Relaxed structures: F-43m GaSb(110) on Ia-3 Y2O3(110)

6 cells of GaSb(110) on 2 of Y2O3(110), with [1-1-1] along [001]; the film is strained by +0.0% and +0.0% in the plane and +0.1% along its normal. The learned potential PET-MAD placed the film on the substrate, for up to three pairs of terminations. DFT then relaxed up to 6 Å on each side of the interface, with the rest of the substrate held and the rest of the film rigid, and the same atoms of each slab alone.

The strained slab of F-43m GaSb(110) alone (66 Ga and 66 Sb atoms), relaxed in r2SCAN+rVV10:
132
Lattice="6.1113 8.6428 0 -12.2227 8.6428 0 0 0 35.84" pbc="T T F"
Sb -0.948 3.069 6.854
Sb 3.126 4.51 6.854
Sb -7.06 7.388 6.853
Sb -2.986 8.829 6.853
Sb 1.088 10.271 6.854
Sb -5.021 14.592 6.854
Ga -3.413 3.559 7.621
Ga 0.661 5 7.621
Ga -9.524 7.881 7.621
Ga -5.451 9.32 7.622
Ga -1.378 10.761 7.62
Ga -7.486 15.083 7.622
Ga -0.518 1.858 9.196
Ga -6.63 6.178 9.196
Ga -2.556 7.619 9.196
Ga 1.519 9.06 9.196
Ga -8.667 11.941 9.196
Ga -4.593 13.381 9.196
Sb -4.08 5.447 9.306
Sb -0.005 6.888 9.306
Sb 4.069 8.328 9.306
Sb -10.191 9.769 9.306
Sb -6.117 11.209 9.306
Sb -2.043 12.649 9.306
Sb -1.012 3.25 11.417
Sb 3.062 4.69 11.417
Sb -7.123 7.571 11.417
Sb -3.049 9.011 11.416
Sb 1.025 10.452 11.417
Sb -5.086 14.774 11.417
Ga -3.56 3.976 11.457
Ga 0.514 5.416 11.457
Ga 4.589 6.856 11.457
Ga -9.671 8.297 11.457
Ga -5.597 9.737 11.457
Ga -1.523 11.178 11.457
Ga -0.51 1.827 13.598
Sb -4.075 5.428 13.598
Ga -6.621 6.148 13.598
Sb 0 6.869 13.598
Ga -2.547 7.589 13.598
Sb 4.074 8.309 13.598
Ga 1.527 9.029 13.598
Sb -10.186 9.75 13.598
Sb -6.112 11.19 13.598
Ga -8.658 11.91 13.598
Sb -2.038 12.63 13.598
Ga -4.584 13.351 13.598
Sb -1.019 3.268 15.76
Ga -3.565 3.988 15.76
Sb 3.055 4.708 15.76
Ga 0.509 5.428 15.76
Ga 4.583 6.869 15.76
Sb -7.13 7.589 15.76
Ga -9.677 8.309 15.76
Sb -3.056 9.029 15.76
Ga -5.602 9.75 15.76
Sb 1.018 10.47 15.76
Ga -1.528 11.19 15.76
Sb -5.093 14.791 15.76
Ga -0.51 1.827 17.922
Sb -4.075 5.428 17.922
Ga -6.621 6.148 17.922
Sb 0 6.869 17.922
Ga -2.547 7.589 17.922
Sb 4.074 8.309 17.922
Ga 1.527 9.029 17.922
Sb -10.186 9.75 17.922
Sb -6.112 11.19 17.922
Ga -8.658 11.91 17.922
Sb -2.038 12.63 17.922
Ga -4.584 13.351 17.922
Sb -1.019 3.268 20.084
Ga -3.565 3.988 20.084
Sb 3.055 4.708 20.084
Ga 0.509 5.428 20.084
Ga 4.583 6.869 20.084
Sb -7.13 7.589 20.084
Ga -9.677 8.309 20.084
Sb -3.056 9.029 20.084
Ga -5.602 9.75 20.084
Sb 1.018 10.47 20.084
Ga -1.528 11.19 20.084
Sb -5.093 14.791 20.084
Ga -0.51 1.827 22.245
Sb -4.075 5.428 22.245
Ga -6.621 6.148 22.245
Sb 0 6.869 22.245
Ga -2.547 7.589 22.245
Sb 4.074 8.309 22.245
Ga 1.527 9.029 22.245
Sb -10.186 9.75 22.245
Sb -6.112 11.19 22.245
Ga -8.658 11.91 22.245
Sb -2.038 12.63 22.245
Ga -4.584 13.351 22.245
Sb -1.017 3.243 24.427
Ga -3.567 3.971 24.392
Sb 3.057 4.683 24.427
Ga 0.507 5.412 24.392
Ga 4.581 6.852 24.392
Sb -7.129 7.564 24.427
Ga -9.679 8.293 24.392
Sb -3.054 9.005 24.427
Ga -5.604 9.733 24.392
Sb 1.02 10.445 24.427
Ga -1.53 11.174 24.392
Sb -5.092 14.767 24.427
Sb -4.093 5.441 26.533
Sb -0.018 6.881 26.533
Sb 4.056 8.322 26.533
Sb -10.204 9.762 26.533
Sb -6.13 11.203 26.533
Sb -2.055 12.643 26.533
Ga -0.532 1.849 26.661
Ga -6.644 6.17 26.661
Ga -2.57 7.611 26.661
Ga 1.505 9.051 26.661
Ga -8.681 11.932 26.661
Ga -4.607 13.373 26.661
Ga -3.422 3.556 28.219
Ga 0.652 4.997 28.219
Ga -9.533 7.878 28.219
Ga -5.459 9.318 28.219
Ga -1.385 10.759 28.219
Ga -7.496 15.08 28.219
Sb -0.959 3.071 28.995
Sb 3.116 4.511 28.995
Sb -7.07 7.392 28.995
Sb -2.996 8.833 28.995
Sb 1.079 10.273 28.995
Sb -5.033 14.595 28.995

The interface (66 Ga, 120 O, 66 Sb and 80 Y atoms), relaxed in r2SCAN+rVV10:
332
Lattice="6.1113 8.6428 0 -12.2227 8.6428 0 0 0 56" pbc="T T F"
Y 1.737 5.123 7.323
O -3.744 8.007 7.289
O 5.423 8.007 7.289
O -7.068 9.467 7.276
O 2.099 9.467 7.276
Y -1.319 13.765 7.323
O -5.24 5.138 7.363
O -8.296 13.781 7.363
O -0.431 5.522 7.486
Y -1.753 7.263 7.537
Y -7.842 11.571 7.524
Y 1.325 11.571 7.524
O -3.487 14.165 7.486
Y -4.809 15.906 7.537
O 2.05 3.072 7.609
O -1.006 11.714 7.609
O -2.675 3.271 7.671
Y -4.915 9.826 7.697
Y 4.252 9.826 7.697
O -5.731 11.913 7.671
Y -4.772 6.605 8.901
Y 4.395 6.605 8.901
O -9.924 8.548 8.902
O -0.757 8.548 8.902
O -7.128 6.404 9.032
O 2.039 6.404 9.032
O -0.489 2.272 9.186
Y -1.496 4.283 9.152
Y -7.665 8.625 9.219
Y 1.502 8.625 9.219
O -3.545 10.914 9.186
Y -4.552 12.926 9.152
O -2.563 6.33 9.308
O -5.618 14.972 9.308
Y -10.536 10.656 9.504
Y -1.369 10.656 9.504
O -8.204 10.816 9.547
O 0.963 10.816 9.547
O -5.429 8.737 9.555
O 3.738 8.737 9.555
O -5.1 5.609 10.945
Y -1.328 7.403 10.918
O -8.156 14.252 10.945
Y -4.384 16.046 10.918
O -2.573 3.25 10.966
O -0.473 5.261 11.05
O -5.628 11.893 10.966
O -3.529 13.904 11.05
Y -1.347 1.367 11.129
Y -7.439 5.679 11.148
Y 1.728 5.679 11.148
Y -4.403 10.01 11.129
O 2.052 3.471 11.215
O -1.004 12.114 11.215
O -8.332 7.836 11.291
O 0.835 7.836 11.291
O -11.372 9.431 11.304
O -2.205 9.431 11.304
Y -4.769 3.394 11.369
Y -7.825 12.037 11.369
O -5.25 8.638 12.679
O 3.917 8.638 12.679
Y -1.726 4.462 12.755
O -2.329 6.713 12.76
Y -4.782 13.105 12.755
O -5.385 15.356 12.76
O -8.44 10.482 12.916
O 0.727 10.482 12.916
Y 1.528 2.161 12.998
Y -4.583 6.482 12.998
Y 4.583 6.482 12.998
Y -1.528 10.803 12.998
O -0.727 2.482 13.079
O -3.782 11.125 13.079
O -6.838 6.251 13.236
O 2.329 6.251 13.236
Y -7.441 8.502 13.241
Y 1.726 8.502 13.241
O -3.917 4.326 13.317
O -6.973 12.969 13.317
Y -1.329 0.94 14.626
Y -4.385 9.583 14.626
O 2.194 3.515 14.705
O -0.862 5.123 14.714
O -0.862 12.158 14.705
O -3.917 13.766 14.714
O -11.228 9.496 14.787
O -2.061 9.496 14.787
Y -1.726 7.282 14.869
Y -7.838 11.603 14.869
Y 1.329 11.603 14.869
Y -4.782 15.924 14.869
O -4.05 7.377 15.024
O 5.117 7.377 15.024
O -8.694 7.704 14.951
O 0.473 7.704 14.951
O -6.584 9.722 15.033
O 2.583 9.722 15.033
Y -7.838 5.542 15.112
Y 1.329 5.542 15.112
O -3.782 4.231 16.421
O -6.838 12.874 16.421
O -0.994 2.119 16.502
Y 1.329 2.301 16.497
O -4.05 10.761 16.502
Y -1.726 10.944 16.497
Y -1.528 4.321 16.74
O -6.584 6.624 16.659
O 2.583 6.624 16.659
Y -7.639 8.643 16.74
Y 1.528 8.643 16.74
Y -4.583 12.964 16.74
O -8.694 10.661 16.822
O 0.473 10.661 16.822
Y -4.385 6.342 16.983
O -2.061 6.524 16.978
Y -7.441 14.984 16.983
O -5.117 15.167 16.978
O 0.727 4.412 17.059
O -2.329 13.055 17.059
Y -4.385 3.101 18.368
O -8.694 7.563 18.448
O 0.473 7.563 18.448
Y -7.441 11.743 18.368
O -6.584 9.582 18.529
O 2.583 9.582 18.529
O -11.228 9.908 18.456
O -2.061 9.908 18.456
Y -1.329 1.361 18.611
Y -7.441 5.683 18.611
Y 1.726 5.683 18.611
Y -4.385 10.004 18.611
O -4.05 7.79 18.694
O 5.117 7.79 18.694
O -2.194 3.52 18.767
O -5.25 5.128 18.775
O -5.25 12.163 18.767
O -8.306 13.77 18.775
Y -10.893 7.703 18.855
Y -1.726 7.703 18.855
O -2.231 12.961 20.143
O 0.863 4.318 20.177
Y 1.328 8.781 20.221
O 0.673 11.031 20.183
Y -7.833 8.796 20.258
O -8.379 11.049 20.319
O -2.349 6.194 20.422
O -5.375 14.783 20.392
Y -4.578 6.5 20.505
Y 4.578 6.475 20.463
O 2.323 6.802 20.527
Y -10.69 10.792 20.508
Y -1.538 10.805 20.463
O -6.816 6.827 20.558
O -0.707 1.973 20.676
Y -1.314 4.195 20.679
Y -4.393 12.818 20.724
O -0.892 8.63 20.781
O -10.005 8.652 20.761
O -3.818 10.507 20.787
Y -7.421 5.293 22.103
Y 1.745 5.286 22.131
O 5.235 7.879 22.095
O 2.201 9.52 22.092
O -8.196 13.784 22.202
O -5.088 5.221 22.306
O -6.948 9.455 22.34
Y 1.34 11.627 22.296
O -2.582 3.451 22.399
Y -1.687 7.348 22.377
Y -7.843 11.639 22.429
O -0.985 11.749 22.43
Y -4.833 15.922 22.384
O -3.919 7.772 22.469
O -5.604 11.993 22.517
O -3.486 14.064 22.504
Y -1.727 1.223 22.578
O 2.128 3.024 22.584
O -0.539 5.427 22.556
Y -4.688 9.899 22.769
O 2.063 6.635 23.721
O -9.887 8.71 23.72
O -0.761 8.711 23.706
O -0.4 2.414 23.886
O -7.051 6.534 23.891
Y 4.306 6.752 23.877
O -5.796 14.745 23.965
Y -1.489 4.252 24.063
Y -4.828 6.532 24.086
Y -7.772 8.553 24.119
Y 1.59 8.725 24.126
O -3.409 11.053 24.102
Y -4.537 13.029 24.111
Y -1.211 10.672 24.291
O 0.975 10.909 24.276
O 3.731 8.805 24.366
Y -10.604 10.602 24.437
O -8.283 10.809 24.813
O -2.67 6.06 24.917
O -5.474 8.596 24.934
Sb -6.009 4.289 26.599
Ga -1.726 6.352 26.563
Ga -7.629 11.082 26.565
Sb 0.156 4.324 26.743
Sb -6.064 17.146 26.657
Ga 4.294 6.418 26.759
Sb -0.077 8.481 26.828
Sb -6.169 8.751 26.856
Sb -6.043 13.115 26.868
Ga -1.149 2.055 27.263
Ga -7.387 6.37 27.343
Ga -1.161 10.755 27.515
Sb -9.208 10.797 28.829
Sb -3.109 6.351 28.875
Ga -10.855 8.711 28.9
Ga -4.711 4.256 28.991
Ga 1.487 4.333 29.047
Ga 1.397 8.521 29.049
Ga -4.521 8.555 29.032
Sb 2.913 10.722 28.95
Sb 3.028 6.461 29.061
Sb -3.154 10.82 29.133
Ga -4.741 12.936 29.068
Sb -3.235 15.144 29.07
Ga -1.652 2.112 31.143
Ga -1.624 6.417 31.13
Sb -6.2 8.646 31.12
Sb 6.052 8.638 31.147
Ga -7.767 10.814 31.085
Sb -0.096 4.258 31.16
Ga -7.718 6.471 31.172
Ga 4.508 6.497 31.206
Sb -0.098 8.58 31.201
Ga -1.569 10.748 31.244
Sb -0.099 12.937 31.166
Sb -6.224 12.96 31.219
Ga -4.677 4.301 33.325
Ga 1.435 4.301 33.325
Sb -3.149 6.462 33.325
Sb 2.962 6.462 33.325
Ga -10.788 8.623 33.325
Ga -4.677 8.623 33.325
Ga 1.435 8.623 33.325
Sb -9.26 10.783 33.325
Sb -3.149 10.783 33.325
Sb 2.962 10.783 33.325
Ga -4.677 12.944 33.325
Sb -3.149 15.104 33.325
Ga -1.621 2.14 35.487
Sb -0.093 4.301 35.487
Ga -7.732 6.462 35.487
Ga -1.621 6.462 35.487
Ga 4.49 6.462 35.487
Sb -6.205 8.623 35.487
Sb -0.093 8.623 35.487
Sb 6.018 8.623 35.487
Ga -7.732 10.783 35.487
Ga -1.621 10.783 35.487
Sb -6.205 12.944 35.487
Sb -0.093 12.944 35.487
Ga -4.677 4.301 37.649
Ga 1.435 4.301 37.649
Sb -3.149 6.462 37.649
Sb 2.962 6.462 37.649
Ga -10.788 8.623 37.649
Ga -4.677 8.623 37.649
Ga 1.435 8.623 37.649
Sb -9.26 10.783 37.649
Sb -3.149 10.783 37.649
Sb 2.962 10.783 37.649
Ga -4.677 12.944 37.649
Sb -3.149 15.104 37.649
Ga -1.621 2.14 39.811
Sb -0.093 4.301 39.811
Ga -7.732 6.462 39.811
Ga -1.621 6.462 39.811
Ga 4.49 6.462 39.811
Sb -6.205 8.623 39.811
Sb -0.093 8.623 39.811
Sb 6.018 8.623 39.811
Ga -7.732 10.783 39.811
Ga -1.621 10.783 39.811
Sb -6.205 12.944 39.811
Sb -0.093 12.944 39.811
Ga -4.677 4.301 41.973
Ga 1.435 4.301 41.973
Sb -3.149 6.462 41.973
Sb 2.962 6.462 41.973
Ga -10.788 8.623 41.973
Ga -4.677 8.623 41.973
Ga 1.435 8.623 41.973
Sb -9.26 10.783 41.973
Sb -3.149 10.783 41.973
Sb 2.962 10.783 41.973
Ga -4.677 12.944 41.973
Sb -3.149 15.104 41.973
Ga -1.606 2.148 44.119
Ga -7.718 6.469 44.119
Ga -1.606 6.469 44.119
Ga 4.505 6.469 44.119
Ga -7.718 10.79 44.119
Ga -1.606 10.79 44.119
Sb -0.07 4.308 44.154
Sb -6.181 8.629 44.154
Sb -0.07 8.629 44.154
Sb 6.042 8.629 44.154
Sb -6.181 12.951 44.154
Sb -0.07 12.951 44.154
Sb -3.167 6.474 46.261
Sb 2.944 6.475 46.261
Sb -9.278 10.796 46.261
Sb -3.167 10.796 46.261
Sb 2.944 10.796 46.261
Sb -3.167 15.117 46.261
Ga -4.705 4.315 46.389
Ga 1.406 4.315 46.389
Ga -10.816 8.637 46.389
Ga -4.705 8.637 46.389
Ga 1.406 8.637 46.389
Ga -4.705 12.958 46.389
Ga -1.166 2.149 47.947
Ga -7.278 6.47 47.947
Ga -1.167 6.47 47.947
Ga -7.278 10.792 47.947
Ga -1.167 10.792 47.947
Ga -7.278 15.113 47.947
Sb -5.999 4.31 48.723
Sb 0.112 4.31 48.723
Sb -12.111 8.631 48.723
Sb -5.999 8.631 48.723
Sb 0.112 8.631 48.723
Sb -5.999 12.952 48.723
